Relaxed point defects in Ca7SnN6 (Ibam)

Each is one defect in a periodic cell, named by the atoms that it adds and removes. Nearby atoms may have rearranged, and its site needn't be the most stable one. Unless it was free, the lattice is the bulk crystal's, which may come from another functional.

Ir in place of one Sn atom (Ca42IrN36Sn5, charge -1, atomic moments summing to 1.5 μB), relaxed in r2SCAN:
84
Lattice="0 11.7651 0 0 0 -12.6687 -9.5078 5.8826 -6.3343" pbc="T T T"
Ca -8.75 9.159 -17.36
Ca -7.131 15.098 -17.316
N -8.247 13.083 -16.791
N -7.672 7.312 -16.471
Ca -9.467 5.873 -15.807
Ir -6.336 5.929 -15.835
Ca -6.341 11.765 -15.837
N -5.006 7.311 -15.202
N -7.644 16.176 -15.213
N -8.25 10.445 -14.885
N -4.43 13.084 -14.882
Ca -5.552 15.096 -14.355
Ca -2.412 2.639 -14.263
Ca -7.129 8.47 -14.323
Ca -3.928 9.158 -14.312
Ca -8.722 14.353 -14.333
Ca -8.094 5.322 -12.795
Ca -4.589 6.453 -12.771
N -3.93 4.136 -12.651
Ca -1.814 5.334 -12.655
N -8.752 7.652 -12.666
N -2.433 7.68 -12.697
N -5.574 9.952 -12.693
Ca -7.709 11.194 -12.669
Ca -1.355 11.216 -12.686
Ca -4.988 12.323 -12.683
N -7.119 13.551 -12.681
N -0.738 1.798 -12.643
Ca -2.404 2.605 -11.053
Ca -7.111 8.494 -11.085
Ca -0.762 8.524 -11.073
Ca -3.936 9.125 -11.1
Ca -8.75 14.414 -11.116
Ca -5.582 15.02 -11.114
N -5.066 7.196 -10.48
N -4.461 13.105 -10.451
N -7.598 16.344 -10.516
N -1.313 4.523 -10.405
N -8.216 10.416 -10.427
N -1.912 10.429 -10.45
Ca -9.474 5.88 -9.505
Sn -6.34 5.88 -9.502
Ca -3.207 5.875 -9.5
Sn -0.027 5.881 -9.509
Sn -9.497 11.767 -9.501
Ca -6.34 11.767 -9.5
Sn -3.182 11.769 -9.502
N -1.312 7.246 -8.619
N -4.465 10.417 -8.579
N -8.218 13.104 -8.554
N -1.924 1.336 -8.533
N -5.086 4.577 -8.487
N -7.61 7.201 -8.526
Ca -2.385 9.169 -7.961
Ca -3.929 2.651 -7.89
Ca -0.763 3.242 -7.929
Ca -5.568 8.494 -7.92
Ca -8.747 9.123 -7.903
Ca -7.098 15.022 -7.891
Ca -1.81 6.445 -6.368
N -0.745 9.988 -6.354
N -8.748 15.903 -6.354
N -2.428 4.106 -6.313
N -3.929 7.654 -6.341
N -7.106 9.953 -6.313
Ca -4.97 11.195 -6.335
Ca -7.692 12.324 -6.322
Ca -1.364 12.327 -6.304
N -5.561 13.552 -6.325
Ca -4.583 5.323 -6.21
Ca -8.092 6.456 -6.233
Ca -3.959 2.586 -4.67
Ca -0.788 3.287 -4.709
Ca -5.549 8.467 -4.68
Ca -2.407 9.123 -4.739
N -1.859 1.36 -4.053
N -1.245 7.217 -4.138
N -4.431 10.445 -4.118
N -5.037 4.408 -3.792
Ca -3.209 5.872 -3.196
Sn -3.145 11.763 -3.161
N -1.86 10.404 -2.266
N -1.265 4.545 -2.224
Ca -0.766 8.49 -1.615

Ir in place of one Sn atom (Ca42IrN36Sn5, charge +1, atomic moments summing to 1.5 μB), loosely relaxed in r2SCAN:
84
Lattice="0 11.7651 0 0 0 -12.6687 -9.5078 5.8826 -6.3343" pbc="T T T"
Ca -7.138 15.035 -17.377
Ca -8.747 9.16 -17.345
N -8.254 13.115 -16.757
N -7.568 7.246 -16.513
Ir -6.329 5.885 -15.831
Ca -6.341 11.77 -15.831
N -5.1 7.258 -15.16
N -7.581 16.279 -15.165
N -8.255 10.414 -14.908
N -4.424 13.121 -14.918
Ca -7.125 8.506 -14.282
Ca -3.924 9.165 -14.323
Ca -8.748 14.368 -14.331
Ca -5.563 15.022 -14.287
Ca -2.387 2.608 -14.231
N -2.46 7.661 -12.753
N -3.946 4.119 -12.683
Ca -8.09 5.319 -12.727
Ca -1.821 5.315 -12.675
Ca -4.59 6.447 -12.726
N -8.736 7.646 -12.68
N -5.572 9.949 -12.734
Ca -7.707 11.215 -12.688
Ca -1.348 11.199 -12.665
Ca -4.971 12.316 -12.691
N -7.106 13.582 -12.731
N -0.709 1.781 -12.589
Ca -7.124 8.498 -11.074
Ca -0.794 8.485 -11.102
Ca -3.952 9.135 -11.118
Ca -8.728 14.402 -11.121
Ca -5.557 15.031 -11.077
Ca -2.39 2.607 -11.021
N -5.066 7.211 -10.469
N -8.216 10.443 -10.457
N -4.46 13.087 -10.462
N -7.611 16.324 -10.474
N -1.299 4.551 -10.439
N -1.9 10.397 -10.412
Ca -9.485 5.885 -9.505
Sn -6.339 5.884 -9.502
Ca -3.196 5.881 -9.509
Sn -0.023 5.881 -9.5
Sn -9.496 11.767 -9.502
Ca -6.339 11.767 -9.495
Sn -3.182 11.765 -9.5
Ca -0.021 11.757 -9.501
N -1.895 1.368 -8.591
N -1.304 7.219 -8.577
N -5.07 4.554 -8.535
N -7.612 7.217 -8.541
N -4.465 10.441 -8.547
N -8.219 13.085 -8.536
Ca -2.398 9.156 -7.984
Ca -3.949 2.633 -7.886
Ca -0.783 3.274 -7.891
Ca -5.561 8.5 -7.926
Ca -8.737 9.131 -7.883
Ca -7.118 15.029 -7.923
N -0.711 9.978 -6.414
N -2.464 4.102 -6.252
Ca -4.586 5.321 -6.285
Ca -8.091 6.448 -6.281
Ca -1.823 6.447 -6.335
N -3.942 7.648 -6.325
N -7.106 9.944 -6.273
Ca -4.97 11.214 -6.313
Ca -7.708 12.313 -6.31
Ca -1.349 12.325 -6.34
N -5.572 13.581 -6.276
N -8.734 15.888 -6.326
Ca -2.385 9.161 -4.77
Ca -3.938 2.6 -4.674
Ca -0.783 3.278 -4.682
Ca -5.544 8.496 -4.712
N -1.872 1.333 -4.103
N -1.269 7.252 -4.083
N -4.429 10.42 -4.092
N -5.116 4.522 -3.851
Ca -3.139 5.893 -3.179
Sn -3.148 11.765 -3.167
N -1.281 4.516 -2.268
N -1.868 10.434 -2.234
Ca -0.774 8.494 -1.645

Ir in place of one Sn atom (Ca42IrN36Sn5, charge +3), relaxed in r2SCAN:
84
Lattice="0 11.7651 0 0 0 -12.6687 -9.5078 5.8826 -6.3343" pbc="T T T"
Ca -8.782 9.158 -17.341
N -8.252 13.151 -16.722
N -7.546 7.107 -16.604
Ir -6.342 5.892 -15.83
Ca -6.344 11.771 -15.832
N -7.544 4.667 -15.064
N -5.14 7.114 -15.066
N -8.257 10.389 -14.929
N -4.433 13.155 -14.932
Ca -3.909 9.157 -14.319
Ca -8.778 14.387 -14.322
Ca -2.366 2.591 -14.217
Ca -7.132 8.539 -14.216
Ca -5.554 15.008 -14.219
N -2.492 7.669 -12.78
N -5.582 9.928 -12.759
N -7.103 13.607 -12.76
N -3.958 4.117 -12.677
Ca -1.827 5.322 -12.688
N -8.732 7.662 -12.677
Ca -7.717 11.233 -12.694
Ca -4.969 12.305 -12.696
Ca -8.102 5.331 -12.636
Ca -4.587 6.447 -12.633
Ca -1.353 11.203 -12.636
N -0.694 1.784 -12.549
Ca -0.814 8.466 -11.107
Ca -3.975 9.159 -11.105
Ca -8.713 14.376 -11.112
Ca -2.408 2.617 -11.006
Ca -7.129 8.507 -11.043
Ca -5.558 15.033 -11.048
N -1.291 4.576 -10.464
N -8.219 10.459 -10.469
N -4.469 13.077 -10.473
N -5.056 7.235 -10.414
N -1.903 10.384 -10.387
N -7.631 16.304 -10.424
Sn -6.347 5.887 -9.493
Ca -3.18 5.886 -9.495
Sn -0.018 5.888 -9.493
Sn -9.489 11.77 -9.493
Ca -6.344 11.765 -9.494
Sn -3.192 11.771 -9.495
Ca -0.094 11.762 -9.497
N -1.898 1.389 -8.604
N -5.062 4.539 -8.566
N -7.63 7.241 -8.571
N -1.287 7.204 -8.528
N -4.471 10.463 -8.524
N -8.214 13.081 -8.518
Ca -5.555 8.507 -7.953
Ca -2.408 9.151 -7.98
Ca -3.969 2.621 -7.877
Ca -0.812 3.303 -7.876
Ca -8.716 9.164 -7.882
Ca -7.134 15.042 -7.943
Ca -4.582 5.333 -6.358
Ca -8.11 6.445 -6.356
N -0.691 9.993 -6.438
Ca -1.353 12.336 -6.357
Ca -1.827 6.455 -6.3
N -3.954 7.664 -6.316
Ca -4.97 11.233 -6.296
Ca -7.719 12.306 -6.294
N -8.734 15.875 -6.305
N -2.489 4.112 -6.21
N -7.108 9.93 -6.229
N -5.581 13.606 -6.236
Ca -5.555 8.535 -4.774
Ca -2.368 9.184 -4.772
Ca -7.132 15.001 -4.769
Ca -3.91 2.613 -4.669
Ca -0.772 3.267 -4.672
N -1.892 1.313 -4.128
N -1.276 7.269 -4.052
N -4.435 10.389 -4.063
N -5.144 4.666 -3.932
Ca 0.001 0.006 -3.162
Ca -3.085 5.889 -3.164
Sn -3.166 11.767 -3.159
N -1.283 4.507 -2.274
N -1.889 10.454 -2.198
Ca -0.769 8.504 -1.644

Ir in place of one Sn atom (Ca42IrN36Sn5, charge -3), relaxed in r2SCAN:
84
Lattice="0 11.7651 0 0 0 -12.6687 -9.5078 5.8826 -6.3343" pbc="T T T"
Ca -8.728 9.202 -17.366
Ca -7.127 15.144 -17.273
N -8.247 13.057 -16.809
N -7.721 7.424 -16.445
Ca -9.408 5.894 -15.838
Ir -6.344 5.888 -15.822
Ca -6.343 11.77 -15.822
N -4.963 7.424 -15.203
N -7.727 16.119 -15.214
N -8.248 10.487 -14.841
N -4.439 13.055 -14.839
Ca -7.128 8.401 -14.376
Ca -5.561 15.138 -14.376
Ca -2.446 2.68 -14.288
Ca -3.96 9.207 -14.291
Ca -8.72 14.33 -14.299
Ca -8.099 5.326 -12.832
Ca -4.593 6.449 -12.828
N -0.767 1.799 -12.684
Ca -1.365 11.227 -12.715
N -3.916 4.126 -12.63
Ca -1.814 5.349 -12.617
N -8.777 7.65 -12.628
N -2.407 7.686 -12.645
N -5.567 9.992 -12.608
Ca -7.697 11.186 -12.643
Ca -4.988 12.341 -12.643
N -7.121 13.54 -12.61
Ca -2.392 2.602 -11.067
Ca -7.101 8.504 -11.096
Ca -3.916 9.114 -11.079
Ca -8.77 14.431 -11.084
Ca -5.596 15.031 -11.11
Ca -0.731 8.565 -11.041
N -5.08 7.183 -10.508
N -1.932 10.464 -10.498
N -7.6 16.364 -10.523
N -1.326 4.511 -10.365
N -8.231 10.398 -10.399
N -4.462 13.141 -10.401
Ca -9.471 5.89 -9.505
Sn -6.344 5.887 -9.498
Ca -3.216 5.887 -9.497
Sn -0.035 5.886 -9.494
Ca -6.346 11.768 -9.49
Sn -3.18 11.77 -9.5
N -1.324 7.265 -8.627
N -4.459 10.401 -8.59
N -8.227 13.138 -8.581
N -1.933 1.305 -8.492
N -5.09 4.596 -8.472
N -7.603 7.189 -8.49
Ca -0.733 3.211 -7.952
Ca -3.921 2.661 -7.915
Ca -5.586 8.506 -7.889
Ca -8.767 9.117 -7.916
Ca -2.385 9.177 -7.932
Ca -7.097 15.035 -7.876
N -2.412 4.094 -6.358
Ca -1.811 6.431 -6.376
N -3.921 7.639 -6.359
N -7.125 9.995 -6.376
N -5.562 13.539 -6.383
N -0.772 9.975 -6.299
Ca -4.99 11.184 -6.345
Ca -7.698 12.347 -6.342
Ca -1.375 12.311 -6.283
N -8.765 15.9 -6.35
Ca -4.587 5.318 -6.167
Ca -8.095 6.457 -6.173
Ca -3.966 2.572 -4.696
Ca -0.791 3.288 -4.732
Ca -2.451 9.092 -4.707
Ca -5.554 8.394 -4.605
N -1.243 7.194 -4.165
N -4.441 10.488 -4.149
N -1.856 1.382 -4.027
N -4.962 4.351 -3.765
Ca -3.278 5.888 -3.155
Sn 0.001 5.888 -3.159
Sn -3.147 11.771 -3.159
N -1.854 10.393 -2.297
N -1.251 4.585 -2.161
Ca -0.792 8.483 -1.601

Ir in place of one Sn atom (Ca42IrN36Sn5, charge -2, atomic moments summing to 0.8 μB), relaxed in r2SCAN:
84
Lattice="0 11.7651 0 0 0 -12.6687 -9.5078 5.8826 -6.3343" pbc="T T T"
Ca -8.728 9.164 -17.359
Ca -7.147 15.14 -17.288
N -8.245 13.064 -16.806
N -7.682 7.345 -16.45
Ca -9.425 5.863 -15.835
Ir -6.291 5.921 -15.837
Ca -6.344 11.769 -15.833
N -4.938 7.359 -15.218
N -7.723 16.131 -15.227
N -8.247 10.45 -14.872
N -4.439 13.085 -14.874
Ca -5.582 15.127 -14.367
Ca -2.433 2.663 -14.278
Ca -7.116 8.447 -14.337
Ca -3.93 9.18 -14.302
Ca -8.723 14.334 -14.319
Ca -8.102 5.32 -12.827
Ca -4.581 6.449 -12.801
N -0.752 1.805 -12.669
N -8.762 7.654 -12.658
N -2.413 7.682 -12.678
N -5.579 9.963 -12.666
Ca -7.709 11.187 -12.659
Ca -1.359 11.227 -12.7
Ca -4.991 12.331 -12.675
N -3.922 4.13 -12.647
Ca -1.808 5.338 -12.644
N -7.117 13.536 -12.643
Ca -2.394 2.599 -11.057
Ca -7.106 8.489 -11.093
Ca -0.744 8.546 -11.051
Ca -3.93 9.119 -11.096
Ca -8.757 14.425 -11.106
Ca -5.586 15.025 -11.117
N -5.07 7.188 -10.497
N -1.934 10.443 -10.484
N -7.597 16.355 -10.526
N -1.312 4.512 -10.393
N -8.215 10.403 -10.415
N -4.462 13.116 -10.438
Ca -9.474 5.88 -9.507
Sn -6.339 5.881 -9.505
Ca -3.209 5.877 -9.511
Sn -0.026 5.877 -9.508
Sn -9.491 11.769 -9.504
Ca -6.338 11.767 -9.497
Sn -3.186 11.765 -9.503
N -1.319 7.247 -8.631
N -4.466 10.404 -8.583
N -8.217 13.119 -8.565
N -1.937 1.315 -8.511
N -5.083 4.585 -8.483
N -7.606 7.19 -8.51
Ca -2.385 9.17 -7.954
Ca -3.924 2.653 -7.898
Ca -0.75 3.215 -7.943
Ca -5.58 8.494 -7.9
Ca -8.757 9.115 -7.909
Ca -7.091 15.027 -7.884
Ca -1.807 6.435 -6.381
N -3.918 7.642 -6.351
N -8.758 15.904 -6.362
N -2.421 4.099 -6.331
N -7.116 9.972 -6.346
N -0.764 9.975 -6.327
Ca -4.978 11.184 -6.337
Ca -7.692 12.336 -6.331
Ca -1.371 12.312 -6.295
N -5.557 13.547 -6.348
Ca -4.586 5.321 -6.195
Ca -8.096 6.455 -6.205
Ca -3.971 2.58 -4.676
Ca -0.791 3.29 -4.716
Ca -2.431 9.107 -4.723
Ca -5.537 8.405 -4.636
N -1.231 7.204 -4.162
N -4.44 10.466 -4.132
N -1.859 1.371 -4.044
N -5.008 4.397 -3.778
Ca -3.206 5.89 -3.207
Sn -3.15 11.768 -3.163
N -1.859 10.404 -2.277
N -1.257 4.563 -2.21
Ca -0.767 8.493 -1.607

Ir in place of one Sn atom (Ca42IrN36Sn5, atomic moments summing to 2.3 μB), loosely relaxed in r2SCAN:
84
Lattice="0 11.7651 0 0 0 -12.6687 -9.5078 5.8826 -6.3343" pbc="T T T"
Ca -7.127 15.068 -17.351
Ca -8.749 9.158 -17.344
N -8.245 13.107 -16.766
N -7.658 7.275 -16.454
Ir -6.34 5.883 -15.835
Ca -6.34 11.765 -15.839
N -5.021 7.275 -15.22
N -7.659 16.255 -15.222
N -8.249 10.426 -14.898
N -4.432 13.109 -14.906
Ca -2.393 2.622 -14.252
Ca -7.123 8.466 -14.319
Ca -3.932 9.159 -14.328
Ca -8.746 14.369 -14.332
Ca -5.554 15.066 -14.323
Ca -8.1 5.321 -12.757
Ca -4.584 6.45 -12.756
N -3.941 4.125 -12.675
Ca -1.813 5.323 -12.661
N -8.742 7.646 -12.675
N -2.442 7.667 -12.731
N -5.57 9.952 -12.715
Ca -7.701 11.206 -12.689
Ca -1.358 11.205 -12.679
Ca -4.976 12.323 -12.692
N -7.107 13.58 -12.715
N -0.73 1.785 -12.612
Ca -7.111 8.499 -11.089
Ca -0.778 8.504 -11.087
Ca -3.943 9.126 -11.117
Ca -8.738 14.408 -11.121
Ca -5.569 15.029 -11.095
Ca -2.405 2.609 -11.038
N -5.068 7.2 -10.483
N -8.213 10.431 -10.452
N -4.467 13.095 -10.458
N -7.606 16.334 -10.492
N -1.306 4.537 -10.418
N -1.92 10.408 -10.438
Ca -9.479 5.881 -9.501
Sn -6.34 5.884 -9.502
Ca -3.202 5.877 -9.503
Sn -0.021 5.882 -9.502
Sn -9.491 11.765 -9.502
Ca -6.34 11.762 -9.502
Sn -3.188 11.766 -9.503
Ca -0.016 11.766 -9.498
N -1.923 1.354 -8.558
N -1.306 7.231 -8.596
N -4.47 10.432 -8.557
N -5.078 4.569 -8.509
N -7.608 7.202 -8.52
N -8.21 13.095 -8.549
Ca -2.398 9.158 -7.974
Ca -3.941 2.648 -7.884
Ca -0.774 3.259 -7.913
Ca -5.568 8.497 -7.915
Ca -8.738 9.123 -7.886
Ca -7.113 15.033 -7.912
N -0.73 9.979 -6.391
N -2.441 4.097 -6.278
Ca -1.814 6.442 -6.349
N -3.936 7.648 -6.331
N -7.111 9.954 -6.286
Ca -4.977 11.205 -6.317
Ca -7.704 12.326 -6.314
Ca -1.358 12.324 -6.322
N -5.569 13.578 -6.29
N -8.739 15.892 -6.329
Ca -4.576 5.322 -6.245
Ca -8.097 6.453 -6.246
Ca -2.398 9.138 -4.756
Ca -3.934 2.603 -4.67
Ca -0.775 3.276 -4.695
Ca -5.556 8.463 -4.685
N -1.864 1.345 -4.074
N -1.247 7.237 -4.113
N -4.433 10.426 -4.107
N -5.021 4.491 -3.785
Ca -3.155 5.885 -3.17
Sn -3.152 11.762 -3.167
N -1.868 10.419 -2.251
N -1.254 4.527 -2.234
Ca -0.766 8.493 -1.632

Ir in place of one Sn atom (Ca42IrN36Sn5, charge +2, atomic moments summing to 0.8 μB), relaxed in r2SCAN:
84
Lattice="0 11.7651 0 0 0 -12.6687 -9.5078 5.8826 -6.3343" pbc="T T T"
Ca -8.762 9.14 -17.344
N -8.243 13.143 -16.732
N -7.557 7.136 -16.608
Ir -6.338 5.878 -15.837
Ca -6.339 11.767 -15.837
N -5.122 7.139 -15.07
N -7.558 16.4 -15.06
N -8.248 10.392 -14.931
N -4.434 13.146 -14.937
Ca -3.919 9.142 -14.327
Ca -8.763 14.391 -14.328
Ca -2.376 2.597 -14.229
Ca -7.123 8.52 -14.246
Ca -5.561 15.01 -14.236
N -2.471 7.66 -12.762
N -5.573 9.936 -12.75
N -7.105 13.594 -12.754
N -3.948 4.105 -12.677
Ca -8.1 5.33 -12.662
Ca -1.818 5.314 -12.689
Ca -4.579 6.435 -12.672
N -8.73 7.658 -12.682
Ca -7.709 11.222 -12.7
Ca -1.354 11.196 -12.651
Ca -4.969 12.308 -12.698
N -0.704 1.779 -12.581
Ca -7.123 8.502 -11.061
Ca -0.8 8.472 -11.109
Ca -3.959 9.143 -11.114
Ca -8.722 14.383 -11.12
Ca -5.557 15.03 -11.057
Ca -2.395 2.61 -11.019
N -1.284 4.563 -10.46
N -8.214 10.451 -10.471
N -4.463 13.078 -10.472
N -5.058 7.223 -10.44
N -1.898 10.384 -10.398
N -7.627 16.303 -10.435
Ca -9.502 5.885 -9.498
Sn -6.341 5.882 -9.504
Ca -3.178 5.882 -9.51
Sn -0.011 5.884 -9.501
Sn -9.491 11.765 -9.502
Ca -6.34 11.765 -9.499
Sn -3.185 11.765 -9.502
Ca -0.065 11.762 -9.498
N -1.896 1.379 -8.603
N -5.058 4.539 -8.569
N -7.618 7.226 -8.563
N -1.285 7.209 -8.552
N -4.467 10.454 -8.535
N -8.215 13.078 -8.53
Ca -2.403 9.149 -7.982
Ca -3.957 2.623 -7.887
Ca -0.799 3.29 -7.889
Ca -5.558 8.505 -7.945
Ca -8.725 9.138 -7.888
Ca -7.126 15.034 -7.947
N -0.702 9.99 -6.428
Ca -1.354 12.337 -6.352
Ca -4.575 5.331 -6.344
Ca -8.105 6.437 -6.332
Ca -1.815 6.455 -6.319
N -3.945 7.66 -6.326
N -7.11 9.936 -6.252
Ca -4.97 11.22 -6.303
Ca -7.711 12.309 -6.304
N -5.571 13.592 -6.254
N -8.733 15.872 -6.324
N -2.467 4.108 -6.239
Ca -5.556 8.517 -4.759
Ca -2.371 9.172 -4.777
Ca -7.121 15.009 -4.765
Ca -3.917 2.624 -4.676
Ca -0.772 3.267 -4.683
N -1.887 1.319 -4.121
N -1.272 7.26 -4.066
N -4.434 10.391 -4.072
N -5.123 4.639 -3.956
Ca -3.105 5.885 -3.172
Sn -3.164 11.765 -3.166
N -1.276 4.504 -2.276
N -1.889 10.443 -2.213
Ca -0.772 8.497 -1.645
